Relaxed structures: Fm-3m SrTe(100) on R-3m Ba2NF(0001)

6 cells of SrTe(100) on 10 of Ba2NF(0001), with [03-1] along [5-1-40]; the film is strained by +3.1% and −0.8% in the plane and −0.1% along its normal. The learned potential PET-MAD placed the film on the substrate, for up to three pairs of terminations. DFT then relaxed up to 6 Å on each side of the interface, with the rest of the substrate held and the rest of the film rigid, and the same atoms of each slab alone.

The interface (80 Ba, 40 F, 40 N, 36 Sr and 36 Te atoms), relaxed in r2SCAN+rVV10:
232
Lattice="-1.9884 -10.332 0 11.9303 -6.888 0 0 0 57.6" pbc="T T F"
F 3.957 -11.487 6.511
F 1.969 -8.043 6.511
F 9.922 -8.043 6.511
F -0.02 -4.599 6.511
F 7.934 -4.599 6.511
Ba 5.903 -12.666 7.772
Ba 3.915 -9.222 7.772
Ba 1.927 -5.778 7.772
Ba 9.88 -5.778 7.772
Ba -0.062 -2.334 7.772
Ba 2.027 -12.612 7.865
Ba 9.98 -12.612 7.865
Ba 0.038 -9.168 7.865
Ba 7.992 -9.168 7.865
Ba 6.003 -5.724 7.865
N 1.974 -10.335 9.256
N 9.928 -10.335 9.256
N -0.014 -6.89 9.256
N 7.94 -6.891 9.256
N 5.951 -3.446 9.256
N 7.944 -13.77 9.489
N 5.955 -10.326 9.489
N 3.967 -6.882 9.489
N 11.92 -6.882 9.489
N 1.979 -3.438 9.489
Ba 5.993 -14.903 10.83
Ba 4.005 -11.459 10.83
Ba 2.016 -8.015 10.83
Ba 9.97 -8.015 10.83
Ba 0.028 -4.571 10.83
Ba 9.917 -14.934 10.872
Ba 7.929 -11.489 10.872
Ba 5.941 -8.046 10.872
Ba 3.952 -4.602 10.872
Ba 1.964 -1.158 10.872
F 5.965 -12.628 12.733
F 9.942 -12.628 12.733
F 0 -9.184 12.733
F 3.977 -9.184 12.733
F 7.953 -9.184 12.733
F 1.988 -5.74 12.733
F 5.965 -5.74 12.733
F 9.942 -5.74 12.733
F 0 -2.296 12.733
F 3.977 -2.296 12.733
Ba 7.953 -13.776 14.515
Ba 1.988 -10.332 14.515
Ba 5.965 -10.332 14.515
Ba 9.942 -10.332 14.515
Ba 0 -6.888 14.515
Ba 3.977 -6.888 14.515
Ba 7.953 -6.888 14.515
Ba 1.988 -3.444 14.515
Ba 5.965 -3.444 14.515
Ba 0 0 14.515
N 9.942 -14.924 16.017
N 3.977 -11.48 16.017
N 7.953 -11.48 16.017
N 1.988 -8.036 16.017
N 5.965 -8.036 16.017
N 9.942 -8.036 16.017
N 0 -4.592 16.017
N 3.977 -4.592 16.017
N 7.954 -4.592 16.017
N 1.988 -1.148 16.017
Ba 5.965 -12.628 17.52
Ba 9.942 -12.628 17.52
Ba 0 -9.184 17.52
Ba 3.977 -9.184 17.52
Ba 7.953 -9.184 17.52
Ba 1.988 -5.74 17.52
Ba 5.965 -5.74 17.52
Ba 9.942 -5.74 17.52
Ba 0 -2.296 17.52
Ba 3.977 -2.296 17.52
F 7.953 -13.776 19.302
F 1.988 -10.332 19.302
F 5.965 -10.332 19.302
F 9.942 -10.332 19.302
F 0 -6.888 19.302
F 3.977 -6.888 19.302
F 7.953 -6.888 19.302
F 1.988 -3.444 19.302
F 5.965 -3.444 19.302
F 0 0 19.302
Ba 9.942 -14.924 21.085
Ba 3.977 -11.48 21.085
Ba 7.953 -11.48 21.085
Ba 1.988 -8.036 21.085
Ba 5.965 -8.036 21.085
Ba 9.942 -8.036 21.085
Ba 0 -4.592 21.085
Ba 3.977 -4.592 21.085
Ba 7.954 -4.592 21.085
Ba 1.988 -1.148 21.085
N 5.965 -12.628 22.587
N 9.942 -12.628 22.587
N 0 -9.184 22.587
N 3.977 -9.184 22.587
N 7.953 -9.184 22.587
N 1.988 -5.74 22.587
N 5.965 -5.74 22.587
N 9.942 -5.74 22.587
N 0 -2.296 22.587
N 3.977 -2.296 22.587
Ba 7.953 -13.776 24.089
Ba 1.988 -10.332 24.089
Ba 5.965 -10.332 24.089
Ba 9.942 -10.332 24.089
Ba 0 -6.888 24.089
Ba 3.977 -6.888 24.089
Ba 7.953 -6.888 24.089
Ba 1.988 -3.444 24.089
Ba 5.965 -3.444 24.089
Ba 0 0 24.089
F 9.942 -14.924 25.872
F 3.977 -11.48 25.872
F 7.953 -11.48 25.872
F 1.988 -8.036 25.872
F 5.965 -8.036 25.872
F 9.942 -8.036 25.872
F 0 -4.592 25.872
F 3.977 -4.592 25.872
F 7.954 -4.592 25.872
F 1.988 -1.148 25.872
Ba 7.969 -16.037 27.649
Ba 2.011 -12.629 27.589
Ba -0.015 -2.344 27.623
Ba 5.963 -12.589 27.685
Ba -0.028 -9.185 27.682
Ba 3.949 -9.151 27.687
Ba 1.95 -5.745 27.693
Ba 5.955 -5.714 27.698
Ba 9.934 -12.598 27.762
Ba 7.956 -9.111 27.768
N 11.894 -6.955 28.991
N 2.034 -3.466 28.963
N 4.079 -13.826 29.141
N 7.915 -13.759 29.238
N 2.072 -10.417 29.171
N 5.915 -10.242 29.203
N -0.089 -6.929 29.195
N 9.889 -10.273 29.294
N 3.999 -6.87 29.255
N 8.03 -6.809 29.277
Ba 7.976 -4.605 30.645
Ba 2.032 -1.219 30.587
Ba 3.967 -11.424 30.672
Ba 7.933 -11.429 30.716
Ba 1.941 -7.996 30.745
Ba 5.848 -7.987 30.74
Ba 10.126 -7.947 30.679
Ba 3.898 -4.5 30.658
Ba 9.94 -14.92 30.765
Ba -0.018 -4.59 30.841
F 9.813 -12.65 32.129
F 3.845 -9.178 32.136
F 2.162 -5.815 32.096
F -1.615 -10.287 32.174
F 1.848 -3.254 32.189
Te 7.701 -15.496 34.188
Te 1.993 -12.032 34.25
Te 6.522 -10.907 34.197
Te 5.289 -6.251 34.191
Sr 2.121 -4.581 34.153
Te 10.951 -9.741 34.31
Sr 9.511 -12.691 34.449
Sr -1.165 -10.417 34.436
Sr 3.536 -9.127 34.44
Te 0.463 -7.578 34.367
Sr 4.84 -13.724 34.606
Sr 8.123 -8.034 34.607
Te 2.175 -4.59 37.636
Sr 7.829 -15.505 37.684
Te 9.447 -12.641 37.742
Sr 1.828 -12.047 37.654
Sr 6.494 -10.904 37.694
Te -1.158 -10.352 37.739
Sr 11.135 -9.79 37.678
Te 3.532 -9.185 37.736
Sr 0.523 -7.473 37.677
Sr 5.116 -6.289 37.671
Te 4.839 -13.773 37.769
Te 8.12 -8.023 37.77
Te 7.807 -15.501 41.029
Sr 4.824 -13.779 41.029
Sr 9.464 -12.631 41.029
Te 1.842 -12.057 41.029
Te 6.481 -10.909 41.029
Sr -1.141 -10.335 41.029
Te 11.121 -9.761 41.029
Sr 3.499 -9.187 41.029
Sr 8.138 -8.039 41.029
Te 0.516 -7.465 41.029
Te 5.156 -6.317 41.029
Sr 2.173 -4.595 41.029
Sr 7.807 -15.501 44.365
Te 4.824 -13.779 44.365
Te 9.464 -12.631 44.365
Sr 1.842 -12.057 44.365
Sr 6.481 -10.909 44.365
Te -1.141 -10.335 44.365
Sr 11.121 -9.761 44.365
Te 3.499 -9.187 44.365
Te 8.138 -8.039 44.365
Sr 0.516 -7.465 44.365
Sr 5.156 -6.317 44.365
Te 2.173 -4.595 44.365
Te 7.81 -15.499 47.663
Sr 4.833 -13.778 47.705
Sr 9.472 -12.63 47.705
Te 1.845 -12.055 47.663
Te 6.485 -10.907 47.663
Sr -1.132 -10.335 47.705
Te 11.124 -9.759 47.663
Sr 3.507 -9.187 47.705
Sr 8.147 -8.039 47.705
Te 0.52 -7.463 47.663
Te 5.159 -6.315 47.663
Sr 2.182 -4.595 47.705
Sr 7.814 -15.503 50.91
Sr 1.849 -12.059 50.91
Sr 6.488 -10.911 50.91
Sr 11.128 -9.763 50.91
Sr 0.523 -7.467 50.91
Sr 5.163 -6.319 50.91
Te 4.83 -13.78 51.036
Te 9.469 -12.632 51.036
Te -1.135 -10.336 51.036
Te 3.504 -9.188 51.036
Te 8.144 -8.04 51.036
Te 2.178 -4.596 51.036

The strained slab of Fm-3m SrTe(100) alone (36 Sr and 36 Te atoms), relaxed in r2SCAN+rVV10:
72
Lattice="-1.9884 -10.332 0 11.9303 -6.888 0 0 0 30.24" pbc="T T F"
Te 7.81 -15.504 6.782
Te 1.845 -12.059 6.782
Te 6.484 -10.911 6.782
Te 11.124 -9.764 6.782
Te 0.519 -7.467 6.782
Te 5.159 -6.319 6.782
Sr 4.829 -13.783 6.907
Sr 9.469 -12.635 6.907
Sr -1.136 -10.339 6.907
Sr 3.504 -9.191 6.907
Sr 8.143 -8.043 6.907
Sr 2.178 -4.599 6.907
Sr 7.808 -15.503 10.112
Sr 1.843 -12.059 10.112
Sr 6.483 -10.911 10.112
Sr 11.122 -9.763 10.112
Sr 0.517 -7.467 10.112
Sr 5.157 -6.319 10.112
Te 4.824 -13.78 10.154
Te 9.464 -12.632 10.154
Te -1.141 -10.336 10.154
Te 3.499 -9.188 10.154
Te 8.138 -8.04 10.154
Te 2.173 -4.596 10.154
Te 7.805 -15.502 13.451
Sr 4.822 -13.78 13.451
Sr 9.462 -12.632 13.451
Te 1.84 -12.058 13.451
Te 6.479 -10.91 13.451
Sr -1.143 -10.336 13.451
Te 11.119 -9.762 13.451
Sr 3.497 -9.188 13.451
Sr 8.136 -8.04 13.451
Te 0.514 -7.466 13.451
Te 5.154 -6.318 13.451
Sr 2.171 -4.596 13.451
Sr 7.805 -15.502 16.787
Te 4.822 -13.78 16.787
Te 9.462 -12.632 16.787
Sr 1.84 -12.058 16.787
Sr 6.479 -10.91 16.787
Te -1.143 -10.336 16.787
Sr 11.119 -9.762 16.787
Te 3.497 -9.188 16.787
Te 8.136 -8.04 16.787
Sr 0.514 -7.466 16.787
Sr 5.154 -6.318 16.787
Te 2.171 -4.596 16.787
Te 7.808 -15.5 20.085
Sr 4.831 -13.78 20.127
Sr 9.47 -12.632 20.127
Te 1.843 -12.056 20.085
Te 6.483 -10.908 20.085
Sr -1.134 -10.336 20.127
Te 11.122 -9.76 20.085
Sr 3.505 -9.188 20.127
Sr 8.145 -8.04 20.127
Te 0.518 -7.464 20.085
Te 5.157 -6.316 20.085
Sr 2.18 -4.596 20.127
Sr 7.812 -15.504 23.332
Sr 1.847 -12.06 23.332
Sr 6.486 -10.912 23.332
Sr 11.126 -9.764 23.332
Sr 0.521 -7.468 23.332
Sr 5.161 -6.32 23.332
Te 4.828 -13.781 23.458
Te 9.467 -12.633 23.458
Te -1.137 -10.337 23.458
Te 3.502 -9.189 23.458
Te 8.142 -8.041 23.458
Te 2.177 -4.597 23.458
